Relaxed surfaces of Hf3ZrO (Cm)

Miller indices refer to the conventional cell with roughly a = 10.3 Å, b = 6.5 Å, c = 5.6 Å, beta = 90.1°. A slab's termination, or an adsorbate's site, needn't be the most stable one. Unless it was free, the lattice is the bulk crystal's, which may come from another functional.

A (10-1) slab (60 Hf, 20 O and 20 Zr atoms), relaxed in r2SCAN with the first 28 atoms held:
100
Lattice="11.698 0 0 0 12.8862 0 0 0 27.3267" pbc="T T F"
O 4.681 0 12.431
O 4.681 6.443 12.431
Hf 6.728 0 13.416
Hf 0.896 1.616 13.417
Hf 0.896 4.827 13.417
Hf 6.728 6.443 13.416
Hf 0.896 8.059 13.417
Hf 0.896 11.27 13.417
Zr 6.772 3.222 13.454
Zr 6.772 9.665 13.454
O 2.514 3.222 13.633
O 2.514 9.665 13.633
Zr 9.866 0 13.828
Hf 4.005 1.611 13.771
Hf 9.912 3.222 13.816
Hf 4.005 4.832 13.771
Zr 9.866 6.443 13.828
Hf 4.005 8.054 13.771
Hf 9.912 9.665 13.816
Hf 4.005 11.275 13.771
O 0.186 3.222 14.896
O 0.186 9.665 14.896
Hf 8.098 1.605 15.882
Hf 2.232 3.222 15.881
Hf 8.098 4.838 15.882
Hf 8.098 8.049 15.882
Hf 2.232 9.665 15.881
Hf 8.098 11.281 15.882
O 2.075 0 7.779
Hf 3.976 -0.001 8.513
O 11.499 3.236 8.484
O 11.499 9.65 8.483
Hf 9.867 1.61 8.603
Zr 4.055 3.228 8.642
Hf 9.899 4.833 8.601
Hf 4.018 6.444 8.593
Hf 9.898 8.055 8.601
Zr 4.055 9.66 8.642
Hf 9.866 11.274 8.602
Hf 1.282 1.614 8.813
Hf 1.28 11.272 8.812
Zr 7.255 0 8.917
Zr 7.288 6.442 8.93
Hf 7.236 3.235 8.968
Hf 1.332 4.829 8.974
Hf 1.331 8.058 8.973
Hf 7.236 9.652 8.967
O 9.231 3.222 9.987
O 9.232 9.665 9.989
Zr 11.244 0.001 10.841
Hf 5.38 1.609 10.912
Hf 5.38 4.847 10.904
Zr 11.176 6.443 10.92
Hf 5.38 8.037 10.902
Hf 5.38 11.28 10.91
Hf 11.248 3.217 10.96
Hf 11.249 9.669 10.961
O 7.002 0.001 11.15
O 7.018 6.443 11.165
Hf 8.495 1.622 11.343
Zr 2.662 3.213 11.349
Hf 8.494 4.811 11.345
Hf 2.708 6.441 11.327
Hf 8.493 8.075 11.346
Zr 2.661 9.673 11.346
Hf 8.494 11.265 11.344
Hf 2.698 0.003 11.353
Zr 2.259 0.006 15.947
Zr 2.26 6.436 15.946
O 9.706 6.449 16.104
O 9.708 12.881 16.101
Hf 5.391 0.008 16.288
Hf 11.233 1.598 16.271
Zr 5.369 3.222 16.341
Hf 11.233 4.845 16.272
Hf 5.387 6.436 16.29
Hf 11.24 8.059 16.275
Zr 5.402 9.665 16.287
Hf 11.24 11.27 16.274
O 7.366 6.451 17.312
O 7.368 12.878 17.313
Hf 3.571 8.096 18.249
Hf 3.571 11.232 18.246
Zr 9.402 3.221 18.268
Hf 9.374 6.454 18.326
Zr 9.368 9.665 18.288
Hf 9.374 12.875 18.325
Hf 3.587 1.64 18.369
Hf 3.588 4.802 18.372
Hf 6.739 1.61 18.612
Hf 6.738 4.833 18.612
Hf 6.713 8.067 18.61
Hf 0.897 9.665 18.614
Hf 6.714 11.263 18.611
Hf 0.9 3.221 18.727
Zr 0.865 6.48 18.685
O 5.187 9.665 18.747
Zr 0.866 12.848 18.684
O 5.354 3.221 18.771
O 2.769 3.22 19.486

A (001) slab (36 Hf, 12 O and 12 Zr atoms), relaxed in r2SCAN with the first 32 atoms held:
60
Lattice="6.0555 0 0 -0.8001 10.9113 0 0 0 31.8615" pbc="T T F"
Hf 1.305 2.716 12.157
Hf 5.641 5.453 12.157
Hf 3.933 8.172 12.157
Hf 2.213 10.909 12.157
O 1.03 0.647 13.112
O 3.273 2.056 13.125
O 3.657 6.103 13.112
O -0.155 7.512 13.125
Hf 5.18 1.352 13.962
Hf 3.466 4.08 13.962
Hf 1.752 6.808 13.962
Hf 0.039 9.536 13.962
Hf 2.148 1.349 14.96
Zr 0.451 4.088 15.014
Hf 4.775 6.805 14.96
Zr 3.079 9.544 15.014
Hf 0.008 0.005 16.843
Zr 4.31 2.708 16.831
Hf 2.635 5.46 16.843
Zr 0.882 8.164 16.831
Hf 1.307 2.717 17.781
Hf 5.643 5.454 17.781
Hf 3.935 8.173 17.781
Hf 2.215 10.91 17.781
O 1.031 0.648 18.737
O 3.274 2.057 18.749
O 3.659 6.104 18.737
O -0.153 7.513 18.749
Hf 5.182 1.354 19.587
Hf 3.468 4.081 19.587
Hf 1.754 6.809 19.587
Hf 0.04 9.537 19.587
O 3.488 2.191 7.754
O 0.06 7.647 7.754
Hf 5.206 1.346 8.453
Hf 3.472 4.106 8.453
Hf 1.778 6.801 8.453
Hf 0.044 9.561 8.453
Hf 2.158 1.356 9.2
Hf 4.786 6.811 9.2
Zr 0.423 4.07 9.484
Zr 3.051 9.526 9.484
Hf 0.036 0.022 11.19
Hf 2.663 5.478 11.19
Zr 4.312 2.709 11.252
Zr 0.884 8.164 11.252
Hf 2.16 1.357 20.566
Hf 4.787 6.813 20.566
Zr 0.488 4.111 20.662
Zr 3.116 9.567 20.662
Zr 4.302 2.706 22.336
Zr 0.875 8.162 22.336
Hf 0.007 0.007 22.595
Hf 2.634 5.463 22.595
Hf 3.037 0.005 23.359
Hf 1.319 2.739 23.359
Hf -0.39 5.46 23.359
Hf 3.947 8.195 23.359
O 1.323 0.835 24.071
O 3.95 6.29 24.071

A (021) slab (24 Hf, 8 O and 8 Zr atoms), relaxed in r2SCAN with the first 18 atoms held:
40
Lattice="8.2633 0 0 -1.9028 8.044 0 0 0 26.1759" pbc="T T F"
Hf 2.827 1.013 11.217
Zr 0.256 3.054 11.235
Hf 6.003 5.038 11.208
Hf 3.461 7.031 11.208
Zr 5.674 1.997 12.137
Hf 3.182 3.991 12.11
Hf 0.612 6.061 12.143
Hf 6.362 8.013 12.109
O 3.61 2.07 13.091
O 0.072 8.03 13.085
Hf 4.079 0.023 14.003
Hf 1.536 2.016 14.003
Hf 7.263 4.042 14.012
Zr 4.693 6.083 14.03
Hf 6.951 1.046 14.939
Hf 4.437 2.997 14.905
Zr 1.847 5.026 14.933
Hf -0.646 7.019 14.905
O 0.931 3.82 7.768
Zr 4.156 0.094 8.488
Hf 1.602 2.022 8.527
Hf 7.289 4.008 8.47
Hf 4.805 6.058 8.47
Hf 1.976 5.037 9.104
Hf 6.961 1.006 9.417
Hf 4.426 3.057 9.391
Zr -0.607 6.983 9.414
O 3.909 5.041 10.262
O 5.55 7.064 10.282
O 6.423 3.019 15.884
O -0.221 5.083 15.894
Zr 2.836 0.99 16.748
Hf 0.298 3.013 16.711
Hf 5.932 5.099 16.71
Hf 3.458 7.084 17.024
Hf 5.687 2.035 17.648
Zr 8.151 0.057 17.668
Hf 3.136 4.037 17.679
Hf 0.652 5.938 17.681
O 2.494 5.803 18.489

A (110) slab (36 Hf, 12 O and 12 Zr atoms), relaxed in r2SCAN with the first 28 atoms held:
60
Lattice="6.0555 0 0 0.0037 11.2491 0 0 0 31.3702" pbc="T T F"
O 2.787 3.717 12.252
O 2.788 9.342 12.252
Hf 3.912 1.882 12.959
Hf 0.879 2.88 12.956
Hf 3.913 7.506 12.959
Hf 0.881 8.505 12.956
O 5.03 3.73 13.661
O 5.031 9.354 13.661
Hf 6.052 0 14.304
Hf 3.046 4.686 14.31
Hf 6.054 5.624 14.304
Hf 3.048 10.31 14.31
Zr 2.18 1.828 15.676
Hf 5.221 2.881 15.684
Zr 2.182 7.453 15.676
Hf 5.222 8.505 15.684
Hf 1.326 4.686 17.047
Hf 1.328 10.311 17.047
Zr 4.377 0.012 17.056
Zr 4.379 5.637 17.056
O 5.414 3.719 17.707
O 5.416 9.343 17.707
Hf 0.484 1.883 18.415
Hf 3.507 2.881 18.411
Hf 0.486 7.508 18.415
Hf 3.509 8.506 18.411
O 1.602 3.731 19.117
O 1.604 9.356 19.117
Hf 1.22 7.629 7.733
Hf 4.278 8.355 7.716
O 2.367 9.464 8.086
O 2.136 4 8.431
Hf 0.311 4.75 8.788
Hf 3.262 5.718 8.878
Hf 0.329 10.192 9
Hf 3.399 11.189 8.953
Hf 2.585 2.919 10.146
Zr 5.665 7.43 10.245
Zr 5.536 1.776 10.269
Hf 2.608 8.519 10.252
Hf 4.764 4.612 11.524
Zr 1.767 0.023 11.563
Zr 1.742 5.65 11.645
Hf 4.747 10.335 11.609
Hf 2.63 0.005 19.741
Hf 5.681 4.716 19.754
Hf 2.608 5.634 19.802
Hf 5.668 10.248 19.822
Zr 4.767 1.798 21.11
Hf 1.768 2.88 21.111
Zr 4.865 7.381 21.063
Hf 1.789 8.535 21.212
Hf 4.033 4.552 22.339
Zr 0.992 5.58 22.442
Zr 1.106 0.067 22.54
Hf 4.046 10.343 22.529
O 2.265 9.531 22.942
O 2.037 3.793 23.282
Hf 3.168 1.975 23.63
Hf 0.111 2.743 23.65

A (42-1) slab (36 Hf, 12 O and 12 Zr atoms), relaxed in r2SCAN with the first 20 atoms held:
60
Lattice="8.266 0 0 -3.12 11.8985 0 0 0 25.0937" pbc="T T F"
Hf 6.674 2.45 11.279
Hf -0.318 5.419 11.29
Hf 0.986 8.392 11.285
Zr 2.304 11.398 11.293
O 5.871 4.57 11.642
O 3.086 7.53 11.583
Hf 2.48 0.649 11.895
Hf 3.831 3.661 11.896
Hf 5.053 6.599 11.895
Zr -1.898 9.614 11.926
Hf 7.934 0.155 13.174
Zr 0.987 3.162 13.182
Hf 2.237 6.112 13.168
Hf 3.51 9.081 13.179
O 1.433 8.232 13.531
O -1.352 11.192 13.472
Zr 5.05 1.378 13.815
Hf 6.309 4.311 13.784
Hf -0.606 7.322 13.785
Hf 0.616 10.261 13.784
Hf 1.743 0.951 7.618
Zr 2.87 4.003 7.666
O 3.347 9.201 7.705
Hf 4.28 7.046 7.752
Hf 5.444 9.999 7.768
O 3.689 0.212 7.874
Hf 2.435 11.185 8.068
Zr 7.075 2.175 8.222
Hf 0.022 5.29 8.218
Hf 1.38 8.252 8.206
Hf 4.185 1.757 9.376
Hf 5.394 4.659 9.389
Zr -1.515 7.725 9.353
Hf -0.187 10.613 9.383
O -0.73 3.862 9.645
O 2.079 0.885 9.799
Hf 0.008 0.022 10.003
Hf 1.256 2.938 10.01
Zr 2.526 6 9.977
Hf 3.757 8.906 10.013
Hf 3.45 3.877 15.005
Hf 2.182 0.811 15.109
Hf -2.2 9.783 15.08
Zr 4.845 6.792 15.174
O -3.063 11.879 15.338
O 5.503 2.964 15.396
Hf 7.543 2.014 15.688
Zr 0.528 5.063 15.718
Hf 1.923 8.043 15.688
Hf 3.166 10.982 15.75
Hf 4.676 1.563 16.876
Hf 5.936 4.53 16.858
Zr 0.274 10.476 16.873
Hf -0.795 7.464 16.978
O 1.207 6.668 17.158
Hf 1.852 2.795 17.304
Hf 2.995 5.637 17.434
Hf -2.61 11.688 17.435
O 3.932 3.642 17.468
Zr 4.474 8.743 17.47

A (421) slab (36 Hf, 12 O and 12 Zr atoms), relaxed in r2SCAN with the first 20 atoms held:
60
Lattice="8.2633 0 0 3.121 11.9002 0 0 0 25.1067" pbc="T T F"
Hf 3.488 1.457 11.279
Hf 2.197 4.418 11.29
Zr 9.204 7.366 11.313
Hf 7.893 10.376 11.296
O 1.414 2.296 11.642
O 9.997 11.252 11.575
Hf 0.586 0.274 11.893
Zr 7.613 3.217 11.9
Hf 6.279 6.224 11.893
Hf 5.021 9.147 11.938
Hf 6.024 0.755 13.18
Zr 4.767 3.703 13.202
Hf 3.457 6.713 13.186
Hf 10.436 9.694 13.169
O 5.561 7.588 13.465
O 8.362 10.533 13.532
Hf 1.842 2.561 13.783
Hf 8.848 5.484 13.827
Hf 7.535 8.511 13.783
Zr 6.298 11.454 13.789
Hf 5.537 5.91 7.627
Zr 6.667 2.841 7.677
O 10.298 9.55 7.695
Hf 4.104 8.787 7.76
Hf 11.193 11.74 7.763
O 7.488 6.66 7.872
Hf 9.364 7.585 8.067
Hf 3.829 1.581 8.226
Zr 8.285 10.532 8.166
Hf 2.61 4.661 8.256
Hf 0.922 2.21 9.388
Hf 8.002 5.12 9.36
Hf 6.729 8.15 9.401
Zr 5.382 11.028 9.385
O 3.07 3.018 9.651
O 5.889 5.978 9.798
Hf 6.326 0.868 9.988
Hf 5.063 3.932 10.015
Zr 3.791 6.855 10.006
Hf 10.659 9.865 10.006
Hf 7.244 3.003 15.039
Hf 5.996 6.065 15.121
Hf 4.707 8.972 15.056
Zr 0.331 0.109 15.15
O 3.862 6.891 15.343
O 1.046 3.924 15.392
Hf 4.355 1.833 15.726
Hf 3.082 4.863 15.689
Hf 8.827 10.759 15.688
Zr 10.052 7.792 15.777
Hf 1.496 2.333 16.844
Hf 8.463 5.305 16.889
Zr 7.127 8.377 16.873
Hf 6.142 11.388 17.046
O 5.003 0.263 17.155
Zr 5.633 4.087 17.363
Hf 4.289 7.136 17.442
Hf 3.167 10.072 17.397
Hf 6.835 1.229 17.453
O 7.785 3.208 17.472

A (20-1) slab (18 Hf, 6 O and 6 Zr atoms), relaxed in r2SCAN with the first 10 atoms held:
30
Lattice="6.4431 0 0 -3.2216 7.6124 0 0 0 25.1189" pbc="T T F"
Zr 3.222 4.12 11.315
Hf 0 4.16 11.288
O 0 6.375 11.672
Hf 3.222 1.018 11.941
Zr 0 1.072 11.962
Hf -1.611 6.169 13.159
Hf 1.611 6.169 13.159
O 3.222 4.714 13.511
Hf 1.616 3.113 13.83
Hf 4.827 3.113 13.83
Hf 0 0.161 7.596
Zr 0 7.523 7.667
O 0 2.236 7.96
Hf 0 4.4 8.18
Zr 3.222 4.609 8.312
Hf 1.63 2.065 9.341
Hf 4.814 2.065 9.341
O 3.222 0.575 9.754
Hf -1.62 6.564 10.024
Hf 1.62 6.564 10.024
Hf 3.222 0.65 15.081
Zr 0 0.697 15.094
O 3.222 2.862 15.466
Zr 0 5.08 15.751
Hf 3.222 5.152 15.764
Hf 1.601 2.65 16.884
Hf 4.842 2.65 16.884
Hf -1.606 7.186 17.386
Hf 1.606 7.186 17.386
O 0 1.262 17.463

A (201) slab (18 Hf, 6 O and 6 Zr atoms), relaxed in r2SCAN with the first 13 atoms held:
30
Lattice="6.4431 0 0 -3.2216 7.6095 0 0 0 26.0238" pbc="T T F"
Hf 0 6.91 10.944
Zr 3.222 6.888 10.902
O 3.222 4.646 11.29
Hf 3.222 2.394 11.544
Zr 0 2.368 11.596
Hf -1.611 4.863 12.771
Hf 1.611 4.863 12.771
O 0 6.324 13.114
Hf 1.616 0.32 13.456
Hf 4.827 0.32 13.456
Zr 3.222 2.732 14.692
Hf 0 2.754 14.734
O 3.222 0.49 15.08
O 0 1.105 7.712
Hf 3.222 6.673 7.899
Zr 0 6.508 7.975
Hf 1.601 1.472 8.955
Hf 4.842 1.472 8.955
O 3.222 2.926 9.26
Hf -1.622 4.549 9.693
Hf 1.622 4.549 9.693
Hf 0 5.868 15.345
Zr 3.222 5.876 15.378
Hf 1.598 0.649 16.555
Hf 4.845 0.649 16.555
O 0 2.168 17.007
Hf 1.601 3.768 17.192
Hf 4.842 3.768 17.192
Hf 3.222 6.12 18.324
Zr 0 6.185 18.351
